Relaxed crystal structures

Mn3Al2Si4 (C2), relaxed in r2SCAN:
{"group": "C2", "cell": {"a": 4.382, "b": 7.647, "c": 6.408, "beta": 88.85}, "sites": [["Mn", "2a", 0, 0.5, 0], ["Mn", "4c", 0.2392, 0.2466, 0.3162], ["Al", "4c", 0.2374, 0.9151, 0.3409], ["Si", "2a", 0, 0.1649, 0], ["Si", "2a", 0, 0.8326, 0], ["Si", "4c", 0.7317, 0.0869, 0.3294]]}

Mn3Al2Si4 (Cmcm), relaxed in r2SCAN:
{"group": "Cmcm", "cell": {"a": 3.396, "b": 12.891, "c": 10.588}, "sites": [["Mn", "4c", 0, 0.1455, 0.25], ["Mn", "8f", 0, 0.353, 0.1245], ["Al", "8f", 0, 0.4469, 0.6064], ["Si", "4c", 0, 0.7668, 0.25], ["Si", "4c", 0, 0.9559, 0.25], ["Si", "8f", 0, 0.1847, 0.0283]]}

Mn5Al8 (R3m), relaxed in r2SCAN:
{"group": "R3m", "cell": {"a": 12.657, "c": 8.03}, "sites": [["Mn", "3a", 0, 0, 0.664], ["Mn", "9b", 0.0747, 0.9253, 0.9187], ["Mn", "9b", 0.8816, 0.1184, 0.1171], ["Mn", "9b", 0.1189, 0.8811, 0.2415], ["Al", "3a", 0, 0, 0.1547], ["Al", "9b", 0.8838, 0.1162, 0.7583], ["Al", "9b", 0.9241, 0.0759, 0.4208], ["Al", "9b", 0.1159, 0.8841, 0.6055], ["Al", "18c", 0.6714, 0.7076, 1.0068]]}

Mn4Al3Si5 (C2), relaxed in r2SCAN:
{"group": "C2", "cell": {"a": 4.414, "b": 7.659, "c": 8.468, "beta": 89.94}, "sites": [["Mn", "2a", 0, 0, 0], ["Mn", "4c", 0.2456, 0.2514, 0.2365], ["Mn", "2b", 0, 0.4944, 0.5], ["Al", "4c", 0.2477, 0.5842, 0.2517], ["Al", "2b", 0, 0.8291, 0.5], ["Si", "2a", 0, 0.3337, 0], ["Si", "2a", 0, 0.6699, 0], ["Si", "4c", 0.247, 0.9239, 0.247], ["Si", "2b", 0, 0.1702, 0.5]]}

VMn5Al2Si10 (P2), relaxed in r2SCAN:
{"group": "P2", "cell": {"a": 4.389, "b": 7.609, "c": 6.384, "beta": 90.01}, "sites": [["V", "1a", 0, 0.4957, 0], ["Mn", "1c", 0.5, 0.0042, 0], ["Mn", "2e", 0.2508, 0.2568, 0.3387], ["Mn", "2e", 0.7484, 0.7381, 0.3309], ["Al", "2e", 0.2476, 0.9156, 0.3379], ["Si", "2e", 0.7477, 0.4162, 0.3339], ["Si", "1a", 0, 0.1622, 0], ["Si", "1a", 0, 0.8318, 0], ["Si", "1c", 0.5, 0.6692, 0], ["Si", "1c", 0.5, 0.331, 0], ["Si", "2e", 0.7438, 0.0845, 0.3299], ["Si", "2e", 0.2509, 0.5829, 0.3339]]}

VMn5Al2Si10 (C2), relaxed in r2SCAN:
{"group": "C2", "cell": {"a": 4.38, "b": 7.599, "c": 12.754, "beta": 89.09}, "sites": [["V", "2a", 0, 0.4977, 0], ["Mn", "4c", 0.2417, 0.2458, 0.1639], ["Mn", "4c", 0.7481, 0.2489, 0.3276], ["Mn", "2b", 0, 0.5194, 0.5], ["Al", "4c", 0.7462, 0.9167, 0.3323], ["Si", "2a", 0, 0.1651, 0], ["Si", "2a", 0, 0.8314, 0], ["Si", "4c", 0.2405, 0.9163, 0.168], ["Si", "4c", 0.7442, 0.0833, 0.165], ["Si", "4c", 0.2507, 0.0853, 0.3325], ["Si", "2b", 0, 0.1838, 0.5], ["Si", "2b", 0, 0.846, 0.5]]}

CrMn5Al2Si10 (P2), relaxed in r2SCAN:
{"group": "P2", "cell": {"a": 4.356, "b": 7.599, "c": 6.371, "beta": 88.73}, "sites": [["Cr", "1a", 0, 0.4984, 0], ["Mn", "1c", 0.5, 0.0054, 0], ["Mn", "2e", 0.2376, 0.2551, 0.3299], ["Mn", "2e", 0.7445, 0.7337, 0.3309], ["Al", "2e", 0.2418, 0.9127, 0.3392], ["Si", "2e", 0.7428, 0.4153, 0.3334], ["Si", "1a", 0, 0.163, 0], ["Si", "1a", 0, 0.8319, 0], ["Si", "1c", 0.5, 0.6718, 0], ["Si", "1c", 0.5, 0.3356, 0], ["Si", "2e", 0.7328, 0.0869, 0.3315], ["Si", "2e", 0.2444, 0.58, 0.3321]]}

Mn3Al2Si4 (I4/mmm), relaxed in r2SCAN:
{"group": "I4/mmm", "cell": {"a": 3.03, "c": 23.05}, "sites": [["Mn", "2a", 0, 0, 0], ["Mn", "4e", 0, 0, 0.3269], ["Al", "4e", 0, 0, 0.1129], ["Si", "4e", 0, 0, 0.2209], ["Si", "4e", 0, 0, 0.4481]]}

Mn4FeAl5Si5 (I4mm), relaxed in r2SCAN:
{"group": "I4mm", "cell": {"a": 3.007, "c": 39.486}, "sites": [["Fe", "2a", 0, 0, 0], ["Mn", "2a", 0, 0, 0.5995], ["Mn", "2a", 0, 0, 0.1996], ["Mn", "2a", 0, 0, 0.7998], ["Mn", "2a", 0, 0, 0.4], ["Al", "2a", 0, 0, 0.0651], ["Al", "2a", 0, 0, 0.6651], ["Al", "2a", 0, 0, 0.2652], ["Al", "2a", 0, 0, 0.8653], ["Al", "2a", 0, 0, 0.4655], ["Si", "2a", 0, 0, 0.5282], ["Si", "2a", 0, 0, 0.1282], ["Si", "2a", 0, 0, 0.7282], ["Si", "2a", 0, 0, 0.3283], ["Si", "2a", 0, 0, 0.9283]]}
